Relaxed structures: Fr3HCl2

In Fr3HCl2, a fraction x of the Cl atoms was replaced by Br. Every composition used one cell of 12 atoms with 4 of these sites, and the atoms and the lattice relaxed.

Fr3HCl2 (P-3m1), relaxed in AM05 (VASP):
{"group": "P-3m1", "cell": {"a": 4.937, "c": 12.113}, "sites": [["Cl", "2d", "1/3", "2/3", 0.1756], ["Fr", "1a", 0, 0, 0], ["Fr", "2d", "1/3", "2/3", 0.649], ["H", "1b", 0, 0, 0.5]]}

Fr3HCl2 (P-3m1), relaxed in rMS-RPBEl (VASP):
{"group": "P-3m1", "cell": {"a": 5.125, "c": 12.58}, "sites": [["Cl", "2d", "1/3", "2/3", 0.1746], ["Fr", "1a", 0, 0, 0], ["Fr", "2d", "1/3", "2/3", 0.6511], ["H", "1b", 0, 0, 0.5]]}

Fr3HCl2 (P-3m1), relaxed in PBE0+SOC (our DFT code):
{"group": "P-3m1", "cell": {"a": 4.931, "c": 12.138}, "sites": [["Cl", "2d", "1/3", "2/3", 0.1762], ["Fr", "1a", 0, 0, 0], ["Fr", "2d", "1/3", "2/3", 0.6477], ["H", "1b", 0, 0, 0.5]]}

Fr6H2BrCl3 (Cm), relaxed in PBEsol (our DFT code):
{"group": "Cm", "cell": {"a": 25.481, "b": 4.855, "c": 8.415, "beta": 109.28}, "sites": [["Br", "2a", 0.4116, 0, 0.7447], ["Cl", "2a", 0.0879, 0, 0.7531], ["Cl", "2a", 0.0915, 0.5, 0.2596], ["Cl", "2a", 0.4117, 0.5, 0.2452], ["Fr", "2a", 0.0013, 0.5, 0.4939], ["Fr", "2a", 0.004, 0, 0.0113], ["Fr", "2a", 0.1755, 0.5, 0.0056], ["Fr", "2a", 0.1778, 0, 0.5145], ["Fr", "2a", 0.3193, 0.5, 0.4779], ["Fr", "2a", 0.3222, 0, 0.9968], ["H", "2a", 0.2478, 0, 0.2462], ["H", "2a", 0.2496, 0.5, 0.7513]]}

Fr6H2BrCl3 (Cm), relaxed in PBE0+SOC (our DFT code):
{"group": "Cm", "cell": {"a": 25.973, "b": 4.964, "c": 8.599, "beta": 109.32}, "sites": [["Br", "2a", 0.412, 0, 0.0787], ["Cl", "2a", 0.0877, 0, 0.4224], ["Cl", "2a", 0.0908, 0.5, 0.9227], ["Cl", "2a", 0.4119, 0.5, 0.5786], ["Fr", "2a", 0.0012, 0.5, 0.508], ["Fr", "2a", 0.0037, 0, 0.9972], ["Fr", "2a", 0.1748, 0.5, 0.3446], ["Fr", "2a", 0.1771, 0, 0.8405], ["Fr", "2a", 0.3203, 0.5, 0.1608], ["Fr", "2a", 0.3229, 0, 0.6492], ["H", "2a", 0.2483, 0, 0.2498], ["H", "2a", 0.2493, 0.5, 0.7474]]}

Fr6H2BrCl3 (Cm), relaxed in HSE06 (our DFT code):
{"group": "Cm", "cell": {"a": 26.022, "b": 4.977, "c": 8.622, "beta": 109.33}, "sites": [["Br", "2a", 0.0879, 0.5, 0.9212], ["Cl", "2a", 0.088, 0, 0.4213], ["Cl", "2a", 0.4093, 0, 0.0774], ["Cl", "2a", 0.4124, 0.5, 0.5776], ["Fr", "2a", 0.1769, 0.5, 0.3504], ["Fr", "2a", 0.1795, 0, 0.8392], ["Fr", "2a", 0.323, 0.5, 0.1596], ["Fr", "2a", 0.3254, 0, 0.6556], ["Fr", "2a", 0.4963, 0.5, 0.0027], ["Fr", "2a", 0.4988, 0, 0.4922], ["H", "2a", 0.2507, 0, 0.2526], ["H", "2a", 0.2517, 0.5, 0.7501]]}

Fr3HBrCl (C2/m), relaxed in PBEsol (our DFT code):
{"group": "C2/m", "cell": {"a": 25.679, "b": 4.89, "c": 8.483, "beta": 109.29}, "sites": [["Br", "4i", 0.0916, 0, 0.4232], ["Cl", "4i", 0.0879, 0.5, 0.923], ["Fr", "2a", 0, 0, 0], ["Fr", "2d", 0, 0.5, 0.5], ["Fr", "4i", 0.1764, 0, 0.8545], ["Fr", "4i", 0.1818, 0.5, 0.3369], ["H", "4i", 0.2484, 0.5, 0.752]]}

Fr3HBrCl (C2/m), relaxed in AM05 (VASP):
{"group": "C2/m", "cell": {"a": 26.114, "b": 5.012, "c": 8.693, "beta": 109.36}, "sites": [["Br", "4i", 0.0904, 0, 0.4221], ["Cl", "4i", 0.0873, 0.5, 0.9218], ["Fr", "2a", 0, 0, 0], ["Fr", "2d", 0, 0.5, 0.5], ["Fr", "4i", 0.1747, 0, 0.8514], ["Fr", "4i", 0.1799, 0.5, 0.3358], ["H", "4i", 0.25, 0.5, 0.7539]]}

Fr3HBrCl (C2/m), relaxed in rMS-RPBEl (VASP):
{"group": "C2/m", "cell": {"a": 27.167, "b": 5.198, "c": 9.04, "beta": 109.4}, "sites": [["Br", "4i", 0.0894, 0, 0.4213], ["Cl", "4i", 0.087, 0.5, 0.9209], ["Fr", "2a", 0, 0, 0], ["Fr", "2d", 0, 0.5, 0.5], ["Fr", "4i", 0.1736, 0, 0.8505], ["Fr", "4i", 0.1782, 0.5, 0.333], ["H", "4i", 0.2478, 0, 0.2422]]}

Fr3HBrCl (C2/m), relaxed in PBE0+SOC (our DFT code):
{"group": "C2/m", "cell": {"a": 26.146, "b": 5.005, "c": 8.678, "beta": 109.32}, "sites": [["Br", "4i", 0.0909, 0, 0.4225], ["Cl", "4i", 0.0876, 0.5, 0.9223], ["Fr", "2a", 0, 0, 0], ["Fr", "2d", 0, 0.5, 0.5], ["Fr", "4i", 0.1754, 0, 0.8526], ["Fr", "4i", 0.1807, 0.5, 0.3363], ["H", "4i", 0.2495, 0.5, 0.7534]]}

Fr3HBrCl (C2/m), relaxed in HSE06 (our DFT code):
{"group": "C2/m", "cell": {"a": 26.192, "b": 5.019, "c": 8.703, "beta": 109.33}, "sites": [["Br", "4i", 0.0907, 0, 0.4224], ["Cl", "4i", 0.0875, 0.5, 0.9221], ["Fr", "2a", 0, 0, 0], ["Fr", "2d", 0, 0.5, 0.5], ["Fr", "4i", 0.1752, 0, 0.8522], ["Fr", "4i", 0.1804, 0.5, 0.3362], ["H", "4i", 0.2495, 0.5, 0.7535]]}

Fr6H2Br3Cl (Cm), relaxed in PBEsol (our DFT code):
{"group": "Cm", "cell": {"a": 25.904, "b": 4.921, "c": 8.53, "beta": 109.21}, "sites": [["Br", "2a", 0.0907, 0, 0.7577], ["Br", "2a", 0.4087, 0.5, 0.2405], ["Br", "2a", 0.4124, 0, 0.7473], ["Cl", "2a", 0.0908, 0.5, 0.2572], ["Fr", "2a", 0.0013, 0.5, 0.4939], ["Fr", "2a", 0.0039, 0, 0.0115], ["Fr", "2a", 0.1773, 0, 0.5028], ["Fr", "2a", 0.1801, 0.5, 0.0215], ["Fr", "2a", 0.3174, 0, 0.9808], ["Fr", "2a", 0.3198, 0.5, 0.4897], ["H", "2a", 0.248, 0.5, 0.7461], ["H", "2a", 0.2494, 0, 0.2511]]}

Fr6H2Br3Cl (Cm), relaxed in PBE0+SOC (our DFT code):
{"group": "Cm", "cell": {"a": 26.398, "b": 5.035, "c": 8.724, "beta": 109.29}, "sites": [["Br", "2a", 0.0902, 0, 0.4235], ["Br", "2a", 0.4093, 0.5, 0.5775], ["Br", "2a", 0.4127, 0, 0.0778], ["Cl", "2a", 0.0903, 0.5, 0.9235], ["Fr", "2a", 0.0012, 0.5, 0.5078], ["Fr", "2a", 0.0037, 0, 0.9968], ["Fr", "2a", 0.1766, 0, 0.8502], ["Fr", "2a", 0.1791, 0.5, 0.3386], ["Fr", "2a", 0.3184, 0, 0.6553], ["Fr", "2a", 0.3209, 0.5, 0.1508], ["H", "2a", 0.2485, 0.5, 0.7506], ["H", "2a", 0.2492, 0, 0.2475]]}

Fr6H2Br3Cl (Cm), relaxed in HSE06 (our DFT code):
{"group": "Cm", "cell": {"a": 26.448, "b": 5.049, "c": 8.749, "beta": 109.3}, "sites": [["Br", "2a", 0.0872, 0.5, 0.9221], ["Br", "2a", 0.0906, 0, 0.4224], ["Br", "2a", 0.4099, 0.5, 0.5766], ["Cl", "2a", 0.4098, 0, 0.0766], ["Fr", "2a", 0.1789, 0, 0.8489], ["Fr", "2a", 0.1813, 0.5, 0.3445], ["Fr", "2a", 0.3211, 0, 0.6615], ["Fr", "2a", 0.3235, 0.5, 0.1501], ["Fr", "2a", 0.4963, 0.5, 0.0031], ["Fr", "2a", 0.4988, 0, 0.4923], ["H", "2a", 0.2508, 0.5, 0.7524], ["H", "2a", 0.2515, 0, 0.2495]]}

Fr3HBr2 (P-3m1), relaxed in r2SCAN (our DFT code):
{"group": "P-3m1", "cell": {"a": 5.049, "c": 12.573}, "sites": [["Br", "2d", "1/3", "2/3", 0.8188], ["Fr", "1a", 0, 0, 0], ["Fr", "2d", "1/3", "2/3", 0.3621], ["H", "1b", 0, 0, 0.5]]}

Fr3HBr2 (P-3m1), relaxed in PBE0+SOC (our DFT code):
{"group": "P-3m1", "cell": {"a": 5.067, "c": 12.586}, "sites": [["Br", "2d", "1/3", "2/3", 0.1801], ["Fr", "1a", 0, 0, 0], ["Fr", "2d", "1/3", "2/3", 0.6401], ["H", "1b", 0, 0, 0.5]]}
